Relaxed structures from a DFT study of these cases:
- butanethiol adsorbed on amorphous InGaZnO4 with 6.9 OH per nm²
- the reaction OH* + BuSH → SBu* + H2O (BuSH = butanethiol) on amorphous InGaZnO4 with 6.9 OH per nm²
- the reaction BuSH → SBu* + H* (by S-H scission; BuSH = butanethiol) on amorphous InGaZnO4 with 6.9 OH per nm²

They can include metastable forms and reference structures, such as a clean host or a free molecule. Learned potentials proposed many of the starting structures, and made any amorphous part.

A slab (C4Ga12H24In12O55SZn12), relaxed in r2SCAN+rVV10 with the first 49 atoms held:
120
Lattice="10.829 0 0 0.3179 10.7511 0 0 0 32.5" pbc="T T F"
H 6.159 1.301 6.038
H 9.985 6.903 6
O 6.706 1.677 6.732
H 1.831 8.44 6.737
O 10.09 6.826 6.95
O 8.868 9.608 7.05
H 6.772 5.285 7.134
O 2.513 8.651 7.381
H 3.297 10.146 7.561
Zn 3.717 7.121 7.902
Zn 6.086 3.032 8.03
O 6.423 4.947 7.963
O 2.601 5.678 8.016
In 7.698 0.346 8.124
Zn 0.766 6.134 8.088
Ga 9.493 8.29 8.071
O 3.888 10.652 8.162
O 5.386 7.717 8.442
O 4.489 2.702 9.114
O 0.259 7.92 9.051
O 1.716 3.176 9.243
Zn 1.709 9.127 9.236
Ga 4.83 9.322 9.173
O 7.258 2.042 9.269
In 2.622 1.39 9.402
H 9.552 5.044 9.396
O 10.501 5.272 9.447
O 6.345 10.305 9.376
O 8.415 7.617 9.45
In 3.377 4.463 9.578
In 6.727 6.307 9.645
O 9.246 10.389 9.787
O 0.994 0.127 9.881
O 3.435 8.629 10.243
In 5.629 1.426 10.6
O 8.09 4.944 10.619
O 4.987 5.459 10.582
Ga 10.218 0.599 10.681
O 9.913 2.411 10.734
Zn 8.079 2.971 10.749
In 10.23 7.105 10.838
In 7.68 9.351 10.783
In 0.573 3.853 10.89
O 3.678 0.929 11.12
O 2.184 5.177 11.183
Zn 4.381 7.154 11.381
O 6.287 7.765 11.385
O 6.467 2.804 11.964
Zn 2.419 8.977 11.968
O 0.575 8.488 11.886
O 6.6 0.084 11.975
O 1.54 2.352 12.1
O 10.382 5.513 12.209
Zn 5.684 4.586 12.294
O 8.78 8.321 12.426
O 9.966 0.335 12.519
Ga 8.671 4.927 12.48
Ga 2.905 1.195 12.862
O 3.31 7.321 12.908
Ga 7.135 7.546 13.077
Ga 10.287 9.33 13.076
O 7.178 5.722 13.212
O 8.872 3.252 13.281
In 2.311 5.434 13.27
O 3.065 10.102 13.321
In 10.748 2.184 13.416
In 6.587 1.311 13.575
O 4.257 4.608 13.648
O 4.465 1.635 13.879
Zn 4.132 8.618 14.132
O 6.034 8.513 14.184
O 1.65 1.341 14.429
O 0.992 4.085 14.507
Ga 4.715 3.236 14.745
O 1.338 6.619 14.822
O 10.848 9.624 14.813
O 6.585 2.969 14.983
O 7.471 0.097 15.069
Ga 8.426 3.319 15.169
Zn 1.932 10.297 15.151
H 1.888 7.295 15.274
O 9.865 2.097 15.447
O 9.154 4.99 15.42
O 8.426 7.967 15.38
Ga 7.079 9.222 15.533
Zn 9.295 0.304 15.711
Ga 0.222 5.37 15.714
O 2.946 8.688 15.727
In 1.44 2.55 16.068
Zn 10.336 8.42 16.222
O 3.585 3.205 16.257
Ga 8.497 6.421 16.388
H 3.393 8.756 16.577
H 3.566 4.05 16.722
O 10.296 6.682 16.933
O 1.452 0.658 16.999
H 6.417 1.597 16.962
O 6.219 9.057 17.131
O 0.947 4.285 17.169
O 9.989 10.036 17.348
O 7.06 6.111 17.422
H 0.68 0.398 17.521
H 5.954 9.89 17.529
H 6.595 6.945 17.589
S 8.056 3.107 17.827
H 4.186 0.963 17.874
H 7.256 4.205 17.86
C 6.754 1.83 17.973
H 0.431 4.319 17.981
H 9.304 9.921 18.011
H 7.26 0.951 18.382
H 5.179 3.189 18.459
C 4.499 1.2 18.897
C 5.598 2.258 18.855
H 2.857 2.564 19.234
H 4.896 0.278 19.341
H 2.506 0.901 19.698
C 3.284 1.664 19.686
H 5.955 2.476 19.867
H 3.551 1.904 20.718

A slab (Ga12H14In12O55Zn12), relaxed in r2SCAN+rVV10 with the first 49 atoms held:
105
Lattice="10.829 0 0 0.3179 10.7511 0 0 0 32.5" pbc="T T F"
H 6.159 1.301 6.038
H 9.985 6.903 6
O 6.706 1.677 6.732
H 1.831 8.44 6.737
O 10.09 6.826 6.95
O 8.868 9.608 7.05
H 6.772 5.285 7.134
O 2.513 8.651 7.381
H 3.297 10.146 7.561
Zn 3.717 7.121 7.902
Zn 6.086 3.032 8.03
O 6.423 4.947 7.963
O 2.601 5.678 8.016
In 7.698 0.346 8.124
Zn 0.766 6.134 8.088
Ga 9.493 8.29 8.071
O 3.888 10.652 8.162
O 5.386 7.717 8.442
O 4.489 2.702 9.114
O 0.259 7.92 9.051
O 1.716 3.176 9.243
Zn 1.709 9.127 9.236
Ga 4.83 9.322 9.173
O 7.258 2.042 9.269
In 2.622 1.39 9.402
H 9.552 5.044 9.396
O 10.501 5.272 9.447
O 6.345 10.305 9.376
O 8.415 7.617 9.45
In 3.377 4.463 9.578
In 6.727 6.307 9.645
O 9.246 10.389 9.787
O 0.994 0.127 9.881
O 3.435 8.629 10.243
In 5.629 1.426 10.6
O 8.09 4.944 10.619
O 4.987 5.459 10.582
Ga 10.218 0.599 10.681
O 9.913 2.411 10.734
Zn 8.079 2.971 10.749
In 10.23 7.105 10.838
In 7.68 9.351 10.783
In 0.573 3.853 10.89
O 3.678 0.929 11.12
O 2.184 5.177 11.183
Zn 4.381 7.154 11.381
O 6.287 7.765 11.385
O 6.467 2.804 11.964
Zn 2.419 8.977 11.968
O 0.566 8.503 11.879
O 6.587 0.079 11.969
O 1.54 2.36 12.116
O 10.399 5.537 12.213
Zn 5.674 4.577 12.29
Ga 8.678 4.977 12.437
O 8.77 8.322 12.433
O 9.964 0.344 12.521
Ga 2.892 1.192 12.862
O 3.294 7.316 12.902
Ga 7.126 7.547 13.091
Ga 10.278 9.338 13.077
O 8.905 3.294 13.192
O 7.183 5.717 13.213
In 2.3 5.43 13.277
O 3.043 10.108 13.326
In 10.752 2.18 13.441
In 6.531 1.257 13.596
O 4.257 4.608 13.655
O 4.443 1.651 13.882
Zn 4.094 8.609 14.148
O 5.995 8.494 14.178
O 1.632 1.34 14.452
O 0.955 4.064 14.525
Ga 4.729 3.244 14.759
O 1.323 6.585 14.834
O 10.81 9.622 14.82
O 6.594 2.936 15.013
Ga 8.394 3.344 14.996
O 7.427 0.036 15.055
Zn 1.889 10.296 15.178
H 1.856 7.276 15.283
O 9.737 2.107 15.441
O 8.366 7.906 15.4
O 9.107 4.922 15.538
Ga 7.029 9.174 15.554
Zn 9.226 0.306 15.725
Ga 0.192 5.353 15.745
O 2.906 8.687 15.731
In 1.494 2.566 16.089
Zn 10.264 8.408 16.212
O 3.614 3.181 16.269
Ga 8.451 6.383 16.47
H 3.369 8.755 16.573
H 3.708 3.931 16.867
O 10.272 6.674 16.934
O 1.41 0.68 17.009
O 6.097 9.058 17.108
O 0.957 4.285 17.184
O 9.936 10.021 17.337
H 0.642 0.433 17.542
O 7.041 6.097 17.523
H 5.987 9.901 17.554
H 6.578 6.935 17.665
H 0.481 4.331 18.018
H 9.278 9.944 18.033
